Relaxed structures from a DFT study of one added water molecule (whole or as two hydroxyls) in amorphous InGaZnO4 (cooled at 270 K/ps)

They can include metastable forms and reference structures, such as a clean host or a free molecule. Learned potentials proposed many of the starting structures, and made any amorphous part.

A periodic cell (24 Ga, 2 H, 24 In, 97 O and 24 Zn atoms), relaxed in r2SCAN:
171
Lattice="12.9061 0 0 0 12.9061 0 0 0 12.9061" pbc="T T T"
O 4.283 4.09 0.041
Zn 2.816 2.914 0.083
Zn 5.655 2.775 0.223
O 2.213 6.637 0.211
O 2.086 12.183 0.333
Zn 6.398 7.448 0.481
O 4.224 1.434 0.605
Ga 10.504 10.47 0.733
O 5.642 11.855 0.696
O 11.3 12.095 0.772
O 10.044 4.215 0.867
O 7.454 2.742 1.001
O 11.97 6.121 1.099
Zn 10.55 2.349 1.257
O 8.755 10.593 1.314
Zn 0.826 2.042 1.545
In 7.965 4.718 1.462
O 11.451 9.137 1.53
O 4.833 7.218 1.607
In 3.009 8.265 1.559
In 0.977 5.791 1.683
O 1.785 3.883 1.752
O 1.512 9.958 1.761
O 9.564 0.851 2.044
Zn 7.786 1.323 2.344
O 8.019 7.552 2.291
O 12.064 1.682 2.38
Zn 10.846 5.34 2.431
Ga 4.211 1.144 2.49
Ga 8.152 9.356 2.516
In 1.91 11.95 2.527
Ga 11.164 12.876 2.516
O 2.213 1.165 2.624
Zn 5.845 11.799 2.67
O 1.39 7.46 2.899
In 0 9.21 3.046
O 6.469 9.988 2.973
O 6.061 0.827 3.053
O 4.308 2.919 3.122
O 6.503 5.184 3.133
O 12.552 11.585 3.098
Ga 5.012 6.35 3.182
Ga 2.84 3.984 3.339
O 9.101 5.054 3.271
O 3.992 12.213 3.27
O 12.35 4.987 3.667
O 3.708 8.762 3.679
O 3.458 5.674 3.846
Ga 7.763 6.557 3.837
Zn 5.95 3.454 3.909
O 11.588 7.723 3.886
O 9.331 9.823 3.942
O 7.75 2.539 3.969
Ga 5.432 9.11 4.21
O 6.035 7.342 4.474
O 10.521 12.53 4.521
O 1.731 3.298 4.584
Ga 8.978 3.715 4.636
O 1.773 12.21 4.634
Zn 1.917 1.367 4.657
In 12.59 3.231 4.846
Ga 10.169 8.421 4.807
O 7.527 12.254 4.779
Ga 12.379 6.384 4.875
In 2.427 7.695 4.927
O 10.567 2.944 5.008
Ga 9.128 11.376 4.978
O 8.967 7.107 5.08
O 0.795 9.187 5.076
In 12.653 12.209 5.115
Ga 6.912 1.185 5.183
In 3.684 12.125 5.513
Zn 10.257 1.201 5.719
O 12.869 1.288 5.737
O 5.359 10.236 5.669
O 5.835 2.825 5.766
O 1.095 6.314 5.779
O 8.302 4.71 6.023
O 5.533 0.176 6.141
H 5.699 6.266 6.208
O 10.908 9.129 6.336
O 2.781 1.216 6.434
O 8.343 1.541 6.402
O 11.31 6.244 6.366
Ga 6.674 11.465 6.387
Ga 12.726 9.54 6.58
O 8.493 10.751 6.632
Ga 9.481 5.997 6.672
Zn 4.473 1.934 6.825
O 0.285 3.677 6.924
O 12.554 11.299 6.912
Zn 6.706 4.014 7.007
O 3.237 7.936 6.979
O 5.779 5.846 7.087
Ga 1.312 5.188 7.225
O 3.101 11.196 7.219
O 10.46 0.278 7.453
O 8.772 7.4 7.632
In 1.064 1.734 7.677
In 4.472 9.694 7.665
O 2.957 4.835 7.898
In 9.498 9.363 7.921
Ga 8.871 0.929 8.052
Zn 7.024 7.04 8.091
Zn 11.851 7.074 8.071
O 6.052 11.025 8.098
O 0.205 8.782 8.225
O 10.14 4.945 8.265
Zn 11.884 4.161 8.407
In 4.131 6.514 8.473
Zn 2.037 8.518 8.544
O 4.743 2.704 8.557
O 0.253 5.768 8.686
O 5.518 8.136 8.694
In 11.859 12.335 8.656
O 7.418 0.311 8.929
O 7.268 3.853 8.864
O 0.913 12.887 8.87
Zn 2.555 11.719 9.002
Ga 9.058 3.888 9.244
O 9.49 2.119 9.324
O 12.502 2.611 9.347
O 10.806 8.029 9.324
O 10.733 10.696 9.295
O 2.276 2.295 9.447
Ga 3.453 3.801 9.42
O 3.16 9.843 9.45
In 6.287 1.96 9.646
O 8.376 9.383 9.739
Ga 6.288 11.893 9.68
H 2.698 1.462 9.776
O 2.61 7.184 9.913
O 7.515 6.692 10.007
O 4.754 5.101 10.06
In 12.243 9.383 10.238
Zn 9.346 7.224 10.258
Zn 11.079 1.922 10.437
In 6.532 8.566 10.598
O 5.507 0.323 10.688
In 0.887 6.134 10.734
Ga 9.471 10.475 10.691
O 2.845 12.758 10.659
O 11.757 0.091 10.77
Zn 0.677 3.187 10.923
O 2.247 4.483 10.893
In 6.772 4.993 10.899
O 5.991 10.592 10.923
Zn 3.535 8.725 10.986
O 9.115 4.286 11.062
O 0.575 10.734 11.341
In 0.897 0.025 11.38
O 6.673 2.929 11.414
O 12.278 4.68 11.387
O 0.069 7.878 11.466
O 4.973 7.508 11.63
O 8.752 11.866 11.602
O 10.635 9.68 11.915
In 3.799 5.812 11.982
O 10.012 6.663 11.979
Zn 8.462 2.631 12.127
Ga 10.596 4.925 12.091
O 10.219 1.913 12.221
Zn 10.316 12.894 12.217
In 4.205 12.59 12.253
O 1.141 1.984 12.437
O 7.392 8.813 12.525
O 3.163 9.454 12.701
In 7.172 10.864 12.717
Ga 1.638 10.421 12.8
O 6.929 5.627 12.891
In 11.451 7.775 12.881

A periodic cell (24 Ga, 2 H, 24 In, 97 O and 24 Zn atoms), relaxed in HSE06:
171
Lattice="12.9061 0 0 0 12.9061 0 0 0 12.9061" pbc="T T T"
O 4.285 4.096 0
Zn 2.826 2.911 0.088
Zn 5.66 2.784 0.212
O 2.248 6.643 0.237
O 2.067 12.183 0.339
Zn 6.394 7.431 0.479
O 4.225 1.435 0.587
O 5.597 11.791 0.642
Ga 10.494 10.439 0.732
O 11.272 12.066 0.777
O 10.051 4.21 0.854
O 7.461 2.75 0.994
O 12 6.115 1.117
Zn 10.542 2.328 1.239
O 8.744 10.551 1.302
Zn 0.831 2.05 1.541
In 7.968 4.711 1.454
O 11.488 9.132 1.517
O 4.848 7.243 1.634
In 3.024 8.266 1.571
O 1.793 3.896 1.749
In 1.006 5.803 1.677
O 1.528 9.973 1.79
O 9.566 0.844 2.065
Zn 7.78 1.316 2.341
O 12.065 1.665 2.337
O 8.017 7.554 2.304
Zn 10.858 5.301 2.423
Ga 4.216 1.137 2.474
Ga 8.139 9.355 2.536
In 1.904 11.961 2.538
Ga 11.169 12.874 2.504
O 2.221 1.162 2.609
Zn 5.787 11.768 2.613
O 1.4 7.466 2.898
O 6.048 0.785 2.958
In 0.015 9.21 3.047
O 6.462 9.988 2.994
O 4.303 2.899 3.135
O 6.503 5.172 3.133
O 12.553 11.601 3.106
Ga 5.017 6.344 3.189
Ga 2.842 3.976 3.336
O 9.093 5.02 3.252
O 3.969 12.209 3.286
O 12.325 4.986 3.701
O 3.717 8.74 3.7
O 3.465 5.656 3.83
Ga 7.764 6.542 3.83
Zn 5.946 3.436 3.916
O 11.604 7.754 3.904
O 7.735 2.502 3.994
O 9.318 9.825 3.958
Ga 5.439 9.093 4.228
O 6.045 7.327 4.479
O 10.526 12.523 4.548
Zn 1.909 1.381 4.646
O 1.702 3.299 4.554
Ga 8.973 3.695 4.628
O 1.765 12.235 4.639
Ga 10.165 8.423 4.811
O 7.55 12.285 4.835
In 12.578 3.249 4.88
Ga 12.375 6.398 4.876
In 2.417 7.721 4.939
O 10.563 2.929 4.997
O 8.994 7.081 5.049
Ga 9.137 11.375 5.003
O 0.794 9.198 5.081
In 12.653 12.227 5.113
Ga 6.944 1.198 5.259
In 3.672 12.157 5.517
Zn 10.272 1.195 5.747
O 12.856 1.3 5.746
O 5.385 10.208 5.687
O 5.849 2.827 5.786
O 1.097 6.327 5.772
O 8.308 4.709 6.004
O 5.528 0.181 6.133
H 5.708 6.286 6.213
O 10.905 9.108 6.348
O 2.778 1.237 6.425
O 8.366 1.571 6.449
O 11.313 6.246 6.365
Ga 6.676 11.453 6.382
Ga 12.713 9.544 6.579
O 8.499 10.731 6.644
Ga 9.485 5.992 6.659
Zn 4.475 1.939 6.832
O 0.304 3.682 6.927
O 12.52 11.299 6.889
Zn 6.716 4.042 7.008
O 3.241 7.953 6.981
O 5.778 5.865 7.088
Ga 1.315 5.201 7.215
O 3.129 11.209 7.212
O 10.466 0.293 7.499
O 8.763 7.402 7.596
In 1.062 1.735 7.671
In 4.483 9.709 7.669
O 2.957 4.863 7.893
In 9.498 9.345 7.928
Ga 8.882 0.947 8.09
Zn 7.028 7.047 8.103
Zn 11.841 7.088 8.064
O 6.053 11.047 8.092
O 10.135 4.927 8.243
O 0.202 8.802 8.229
Zn 11.887 4.164 8.405
In 4.129 6.535 8.473
Zn 2.04 8.538 8.531
O 4.734 2.703 8.571
O 0.247 5.777 8.665
O 5.514 8.145 8.694
In 11.868 12.315 8.657
O 0.908 12.887 8.826
O 7.266 3.857 8.868
O 7.423 0.337 8.955
Zn 2.552 11.729 8.997
Ga 9.051 3.903 9.248
O 9.488 2.14 9.348
O 12.502 2.618 9.35
O 10.803 8.025 9.332
O 10.744 10.686 9.305
O 2.269 2.316 9.428
Ga 3.449 3.82 9.403
O 3.166 9.853 9.443
In 6.273 1.967 9.652
Ga 6.293 11.906 9.673
H 2.676 1.487 9.77
O 8.397 9.344 9.751
O 2.596 7.191 9.897
O 4.75 5.115 10.046
O 7.511 6.69 10.014
Zn 9.334 7.262 10.309
In 12.239 9.371 10.251
Zn 11.085 1.911 10.432
In 6.517 8.56 10.595
O 5.484 0.324 10.669
In 0.873 6.133 10.691
Ga 9.48 10.451 10.693
O 2.819 12.768 10.666
O 11.782 0.087 10.767
Zn 0.682 3.196 10.921
O 2.24 4.509 10.871
In 6.757 4.999 10.896
O 6.035 10.591 10.893
Zn 3.509 8.724 10.989
O 9.121 4.302 11.059
In 0.895 0.012 11.411
O 6.676 2.94 11.4
O 12.278 4.694 11.377
O 0.568 10.718 11.361
O 0.068 7.857 11.455
O 4.957 7.5 11.615
O 8.761 11.834 11.608
O 10.637 9.654 11.917
In 3.78 5.814 11.963
O 10.032 6.67 12.005
Zn 8.468 2.647 12.115
Ga 10.599 4.929 12.085
O 10.209 1.892 12.213
In 4.194 12.608 12.234
Zn 10.325 12.877 12.208
O 1.147 1.988 12.428
O 7.366 8.802 12.509
O 3.134 9.435 12.711
In 7.17 10.844 12.701
Ga 1.63 10.421 12.824
O 6.941 5.616 12.886
In 11.485 7.756 12.894

A periodic cell (24 Ga, 24 In, 96 O and 24 Zn atoms), relaxed in r2SCAN:
168
Lattice="12.9061 0 0 0 12.9061 0 0 0 12.9061" pbc="T T T"
Zn 5.673 2.67 0.211
O 4.314 4.027 0.193
O 2.082 12.124 0.354
O 4.198 1.389 0.53
Zn 6.601 7.487 0.557
Ga 10.548 10.463 0.741
O 5.592 11.672 0.659
O 11.319 12.104 0.811
O 10.025 4.212 0.859
O 7.488 2.689 0.985
O 11.959 6.132 1.109
Zn 10.562 2.357 1.272
O 8.792 10.598 1.313
In 7.92 4.663 1.444
Zn 0.852 2.037 1.542
In 0.997 5.771 1.533
O 4.778 7.071 1.484
O 11.492 9.113 1.518
In 3.076 8.354 1.645
O 1.777 3.871 1.727
O 1.544 9.959 1.807
O 9.599 0.884 2.1
O 8.013 7.543 2.234
Ga 4.215 1.134 2.421
Zn 7.8 1.295 2.381
O 12.097 1.724 2.45
Zn 10.826 5.343 2.43
Ga 8.18 9.359 2.508
In 1.903 11.95 2.541
O 2.242 1.148 2.59
Zn 5.828 11.768 2.611
Ga 11.185 12.888 2.561
O 6.038 0.778 2.841
O 1.467 7.413 2.767
In 0.035 9.138 3.033
O 6.493 9.984 2.951
O 6.484 5.129 3.123
O 12.588 11.593 3.107
O 4.279 2.859 3.209
O 9.065 5.013 3.249
Ga 5.021 6.32 3.163
Ga 2.826 3.973 3.305
O 3.992 12.17 3.276
O 12.302 4.974 3.674
O 3.759 8.716 3.674
O 3.458 5.659 3.828
Ga 7.774 6.532 3.811
O 11.634 7.692 3.909
O 9.331 9.81 3.941
O 7.681 2.492 4.034
Zn 5.904 3.428 3.998
Ga 5.482 9.115 4.215
O 6.088 7.367 4.324
O 1.69 3.27 4.529
O 10.549 12.495 4.537
Zn 2.015 1.38 4.619
Ga 8.954 3.68 4.64
In 12.549 3.146 4.689
O 1.799 12.278 4.661
Ga 10.201 8.417 4.8
O 7.538 12.304 4.814
Ga 12.383 6.325 4.916
In 2.482 7.613 4.937
O 10.539 2.9 4.963
O 9.016 7.08 5.026
O 0.855 9.134 5.049
Ga 9.129 11.377 4.979
In 12.682 12.153 5.132
Ga 6.978 1.221 5.367
In 3.743 12.098 5.481
O 12.723 1.252 5.733
O 5.368 10.252 5.652
Zn 10.373 1.174 5.782
O 1.12 6.26 5.792
O 5.844 2.819 5.894
O 8.333 4.701 6.026
O 5.539 0.201 6.179
O 10.94 9.207 6.286
O 11.326 6.275 6.413
Ga 6.688 11.463 6.397
O 2.738 1.306 6.46
O 8.45 1.545 6.469
Ga 12.777 9.489 6.561
O 8.499 10.739 6.624
Ga 9.496 5.999 6.669
Zn 4.434 1.985 6.907
O 0.244 3.67 6.858
O 3.26 7.933 6.942
O 12.714 11.256 6.945
Zn 6.666 4.186 7.004
O 5.768 5.824 7.225
O 3.155 11.227 7.211
Ga 1.337 5.125 7.252
O 10.512 0.189 7.502
In 0.949 1.725 7.534
O 8.784 7.418 7.596
In 4.477 9.682 7.682
O 2.98 4.736 7.925
In 9.545 9.354 7.904
Zn 7.007 7.035 7.959
Ga 8.929 0.868 8.1
Zn 11.928 6.999 8.148
O 6.053 11.033 8.091
O 0.225 8.706 8.196
O 10.134 4.907 8.274
Zn 11.897 4.145 8.399
In 4.223 6.474 8.415
Zn 2.058 8.428 8.51
O 5.55 8.18 8.702
In 11.969 12.281 8.674
O 4.391 2.429 8.822
O 0.313 5.68 8.752
O 0.997 0.102 8.86
O 7.427 0.315 8.926
O 7.236 3.701 8.86
Zn 2.626 11.76 8.976
Ga 9.039 3.821 9.209
O 9.583 2.089 9.317
O 12.608 2.582 9.306
O 10.821 8.001 9.307
O 10.824 10.657 9.299
O 3.118 9.801 9.426
Ga 3.534 3.886 9.528
In 6.215 1.917 9.669
O 8.418 9.429 9.7
Ga 6.346 11.859 9.682
O 2.669 7.091 9.826
O 7.553 6.662 9.957
O 4.773 5.113 10.222
Zn 9.376 7.157 10.202
In 12.3 9.309 10.225
Zn 11.138 1.863 10.408
In 6.608 8.543 10.559
O 5.584 0.262 10.743
Ga 9.539 10.456 10.683
O 2.867 12.582 10.699
O 11.824 0.067 10.773
O 2.214 4.011 10.802
In 6.837 4.957 10.849
In 1.109 6.031 10.852
Zn 3.543 8.651 10.928
O 6.05 10.555 10.908
Zn 0.486 3.114 11.031
O 9.108 4.249 11.036
O 6.687 2.899 11.42
O 12.293 4.661 11.448
O 0.081 7.779 11.428
O 0.55 10.69 11.366
In 0.958 12.882 11.407
O 5.043 7.612 11.645
O 8.821 11.86 11.59
O 10.673 9.663 11.928
O 9.996 6.634 11.962
Zn 8.488 2.579 12.112
Ga 10.583 4.903 12.083
O 10.274 1.907 12.219
In 4.23 12.513 12.239
Zn 10.376 12.884 12.223
In 4.21 5.895 12.373
O 1.109 1.917 12.455
O 7.518 8.807 12.483
O 3.052 9.278 12.682
In 7.226 10.852 12.684
Zn 2.802 2.939 12.817
O 2.171 6.317 12.786
In 11.454 7.755 12.837
Ga 1.621 10.373 12.811
O 6.84 5.612 12.885

A periodic cell (24 Ga, 2 H, 24 In, 97 O and 24 Zn atoms), relaxed in r2SCAN:
171
Lattice="12.9061 0 0 0 12.9061 0 0 0 12.9061" pbc="T T T"
O 6.844 5.527 0
In 4.379 12.334 0.002
O 2.087 12.331 0.149
O 2.551 7.248 0.194
Zn 5.548 3.104 0.365
Zn 6.363 7.396 0.381
O 4.323 1.514 0.611
O 6.319 12.121 0.726
O 10.047 4.276 0.839
Ga 10.672 10.459 0.769
O 11.314 12.148 0.883
O 12.109 6.144 1.015
O 7.345 2.827 1.126
In 1.242 5.971 1.16
Zn 10.496 2.381 1.32
O 8.925 10.468 1.336
In 8.002 4.792 1.517
O 11.603 9.066 1.465
O 1.574 10.029 1.64
Zn 0.844 2.354 1.699
In 3.24 8.536 1.688
O 5.025 7.416 1.755
O 1.761 4.121 1.895
O 9.549 0.918 2.211
Zn 10.986 5.328 2.348
O 8.237 7.501 2.349
O 4.033 12.202 2.268
Zn 7.722 1.373 2.406
In 1.902 12.075 2.421
Ga 4.194 1.277 2.47
O 12.057 1.839 2.498
Ga 11.188 0.071 2.63
Ga 8.265 9.305 2.571
O 2.229 1.284 2.682
Zn 6.007 11.873 2.675
O 1.54 7.467 2.837
In 0.133 9.052 2.977
O 6.587 10.042 2.974
O 4.326 3.088 3.068
O 12.715 11.79 3.085
O 6.579 5.234 3.214
O 5.957 0.856 3.279
O 9.198 5.024 3.301
Ga 5.133 6.444 3.289
Ga 2.834 4.157 3.419
O 12.18 4.865 3.789
O 3.761 8.916 3.759
Ga 7.87 6.575 3.915
O 11.66 7.678 3.916
Zn 5.961 3.511 3.964
O 3.565 5.805 3.97
O 9.429 9.801 3.993
O 7.753 2.542 4.057
Ga 5.527 9.182 4.206
O 6.197 7.48 4.467
Ga 9.067 3.68 4.644
O 2.09 12.226 4.552
O 10.614 12.478 4.593
Zn 2.026 1.435 4.722
O 1.782 3.367 4.674
In 12.561 3.088 4.789
O 7.566 12.247 4.813
Ga 12.361 6.281 4.896
In 2.479 7.671 4.898
Ga 10.284 8.415 4.867
O 0.851 9.297 5.029
Ga 9.179 11.354 5.017
In 12.857 12.174 5.113
Ga 6.872 1.177 5.203
O 10.543 2.775 5.172
O 9.045 7.128 5.192
O 0.156 1.234 5.688
O 5.353 10.299 5.672
O 5.808 2.801 5.788
O 1.074 6.369 5.793
In 3.66 12.08 5.837
Zn 10.121 1.077 5.894
O 8.392 4.643 6.068
O 5.497 0.132 6.183
O 11.323 6.199 6.425
O 11.059 9.175 6.375
Ga 6.708 11.442 6.402
O 2.777 1.152 6.584
O 8.183 1.406 6.577
Ga 12.888 9.643 6.616
O 8.459 10.629 6.607
Ga 9.514 5.95 6.723
Zn 4.497 1.921 6.815
O 0.21 3.676 6.882
Zn 6.709 4.043 6.996
O 3.29 7.905 6.967
O 12.767 11.426 7.008
Ga 1.292 5.12 7.141
O 5.852 5.735 7.152
O 2.905 10.84 7.214
O 10.201 12.849 7.501
In 4.548 9.575 7.64
In 1.091 1.805 7.745
O 3.001 4.781 7.658
O 8.885 7.355 7.774
Zn 7.065 6.93 7.913
In 9.608 9.391 7.93
Zn 11.981 7.175 7.96
O 5.943 11.066 8.095
Ga 8.714 0.75 8.216
O 0.401 8.811 8.233
In 4.269 6.418 8.267
Zn 11.789 3.932 8.394
O 10.037 4.887 8.448
O 0.182 5.672 8.624
Zn 2.225 8.454 8.648
O 12.121 1.952 8.688
O 4.448 2.298 8.698
O 5.638 8.112 8.675
In 11.88 12.628 8.696
O 7.101 3.569 8.892
Zn 2.252 11.392 8.922
Ga 3.455 3.761 9.157
O 1.115 12.864 9.182
O 7.295 0.191 9.262
Ga 8.896 3.694 9.254
O 10.93 8.088 9.259
O 10.92 10.793 9.315
O 9.427 1.966 9.404
O 1.818 3.007 9.559
O 3.275 9.858 9.575
O 8.427 9.58 9.658
In 6.072 1.785 9.81
Zn 9.558 6.763 9.786
O 2.725 6.953 9.794
Ga 6.108 11.723 9.779
O 7.584 6.491 9.925
O 4.6 4.973 10.024
In 12.348 9.476 10.205
H 2.533 1.822 10.25
Zn 11.076 2.014 10.511
In 0.829 6.351 10.453
In 6.846 8.392 10.507
O 4.998 0 10.743
H 3.72 0.698 10.687
Ga 9.625 10.513 10.654
O 11.774 0.195 10.891
O 11.715 3.88 10.861
In 6.676 4.881 10.879
O 2.871 1.211 10.982
O 6.015 10.367 10.996
O 8.817 4.136 11.082
Zn 0.672 3.452 11.207
Zn 4.187 9.24 11.16
O 0.818 10.79 11.215
In 0.889 0.179 11.441
O 0.115 7.962 11.446
O 6.471 2.805 11.51
O 10.29 6.446 11.588
O 5.099 7.554 11.581
O 8.862 11.827 11.626
In 3.658 6.001 11.789
Ga 10.407 4.664 11.934
O 1.519 5.079 11.881
O 10.748 9.689 11.918
Zn 8.25 2.479 12.225
Zn 10.325 0.014 12.31
O 10.039 1.897 12.347
O 7.576 8.656 12.491
O 0.988 2.106 12.6
O 4.059 4.177 12.739
Ga 1.805 10.489 12.721
In 7.413 10.701 12.722
Zn 2.878 2.682 12.75
In 11.39 7.708 12.762
O 3.627 10.09 12.817

A periodic cell (24 Ga, 2 H, 24 In, 97 O and 24 Zn atoms), relaxed in HSE06:
171
Lattice="12.9061 0 0 0 12.9061 0 0 0 12.9061" pbc="T T T"
In 4.365 12.33 0.01
O 2.086 12.334 0.148
O 2.559 7.228 0.202
Zn 5.549 3.103 0.346
Zn 6.348 7.383 0.369
O 4.334 1.506 0.61
O 6.29 12.073 0.713
O 10.044 4.279 0.827
Ga 10.66 10.431 0.772
O 11.287 12.118 0.885
O 12.127 6.148 1.023
O 7.347 2.834 1.121
In 1.25 5.96 1.154
Zn 10.491 2.372 1.292
O 8.914 10.432 1.329
In 8 4.788 1.513
O 11.626 9.058 1.458
Zn 0.85 2.352 1.691
In 3.235 8.525 1.69
O 1.577 10.036 1.661
O 5.018 7.418 1.756
O 1.761 4.128 1.899
O 9.546 0.915 2.207
Zn 10.995 5.311 2.345
O 4.018 12.209 2.262
Zn 7.726 1.387 2.413
O 12.048 1.834 2.43
O 8.233 7.504 2.358
In 1.899 12.084 2.437
Ga 4.195 1.276 2.467
Ga 11.192 0.086 2.604
Ga 8.249 9.304 2.586
O 2.235 1.284 2.683
Zn 5.985 11.861 2.661
O 1.55 7.459 2.828
In 0.144 9.017 2.97
O 6.58 10.04 2.998
O 4.317 3.079 3.082
O 12.721 11.854 3.087
O 6.575 5.232 3.209
O 5.959 0.848 3.271
O 9.188 5.008 3.287
Ga 5.132 6.443 3.285
Ga 2.831 4.156 3.42
O 12.161 4.869 3.818
O 3.766 8.888 3.76
Ga 7.869 6.569 3.908
O 11.66 7.687 3.926
Zn 5.956 3.506 3.969
O 3.568 5.801 3.963
O 9.413 9.796 4.006
O 7.75 2.537 4.068
Ga 5.524 9.168 4.221
O 6.2 7.469 4.461
Ga 9.067 3.678 4.642
O 2.083 12.239 4.562
O 10.602 12.473 4.601
Zn 2.01 1.449 4.723
O 1.765 3.377 4.667
O 7.563 12.243 4.838
In 12.559 3.126 4.853
Ga 12.36 6.295 4.905
In 2.482 7.668 4.9
Ga 10.276 8.412 4.87
O 0.844 9.274 5.021
Ga 9.175 11.349 5.028
In 12.836 12.212 5.107
Ga 6.866 1.171 5.208
O 10.543 2.77 5.159
O 9.054 7.11 5.179
O 0.155 1.257 5.694
O 5.365 10.271 5.691
O 5.813 2.794 5.796
O 1.079 6.369 5.791
Zn 10.106 1.072 5.889
In 3.632 12.105 5.857
O 8.41 4.636 6.074
O 5.473 0.123 6.164
O 11.328 6.21 6.431
O 11.053 9.169 6.377
Ga 6.703 11.432 6.4
O 2.767 1.168 6.596
O 8.177 1.387 6.581
Ga 12.879 9.652 6.599
O 8.464 10.628 6.619
Ga 9.523 5.949 6.725
Zn 4.503 1.913 6.827
O 0.224 3.689 6.911
Zn 6.713 4.052 6.994
O 3.303 7.912 6.963
O 12.753 11.432 6.977
Ga 1.296 5.141 7.157
O 5.853 5.74 7.173
O 2.921 10.843 7.213
O 10.207 12.866 7.522
In 4.556 9.586 7.644
O 3.001 4.803 7.675
In 1.094 1.81 7.761
O 8.887 7.355 7.761
Zn 7.064 6.944 7.923
In 9.605 9.383 7.929
Zn 11.983 7.189 7.966
O 5.936 11.088 8.095
Ga 8.715 0.757 8.222
O 0.399 8.835 8.226
In 4.274 6.431 8.268
Zn 11.8 3.937 8.431
O 10.043 4.89 8.451
O 0.194 5.697 8.636
Zn 2.229 8.462 8.621
O 12.137 1.948 8.695
O 4.468 2.315 8.703
O 5.635 8.124 8.676
In 11.88 12.629 8.701
O 7.107 3.576 8.894
Zn 2.254 11.39 8.916
Ga 3.467 3.771 9.155
O 1.104 12.851 9.178
O 7.296 0.206 9.274
Ga 8.898 3.706 9.252
O 10.927 8.104 9.256
O 10.929 10.795 9.328
O 9.43 1.983 9.39
O 1.841 3 9.557
O 3.275 9.859 9.565
O 8.44 9.552 9.66
In 6.078 1.793 9.811
Zn 9.557 6.783 9.798
O 2.736 6.969 9.782
Ga 6.106 11.736 9.78
O 7.582 6.504 9.934
O 4.603 4.982 10.027
H 2.546 1.813 10.242
In 12.349 9.481 10.205
In 0.862 6.373 10.448
Zn 11.064 2.006 10.514
In 6.835 8.398 10.506
O 5.003 0.008 10.747
H 3.729 0.688 10.684
Ga 9.633 10.483 10.655
O 11.787 0.198 10.892
O 11.713 3.869 10.864
In 6.682 4.889 10.871
O 2.872 1.19 10.961
O 6.019 10.369 10.98
O 8.819 4.147 11.077
Zn 0.678 3.457 11.201
Zn 4.181 9.245 11.159
O 0.808 10.784 11.236
In 0.893 0.172 11.435
O 0.113 7.963 11.426
O 6.473 2.822 11.493
O 10.312 6.448 11.592
O 5.089 7.549 11.572
O 8.868 11.79 11.627
In 3.665 5.995 11.791
Ga 10.407 4.668 11.926
O 1.523 5.089 11.86
O 10.75 9.665 11.923
Zn 8.247 2.497 12.222
O 10.021 1.877 12.333
Zn 10.327 12.903 12.302
O 7.548 8.657 12.478
O 1.006 2.101 12.58
Zn 2.894 2.659 12.73
O 4.054 4.173 12.722
Ga 1.796 10.498 12.741
In 7.413 10.689 12.712
In 11.418 7.699 12.758
O 3.608 10.083 12.818
O 6.851 5.516 12.901
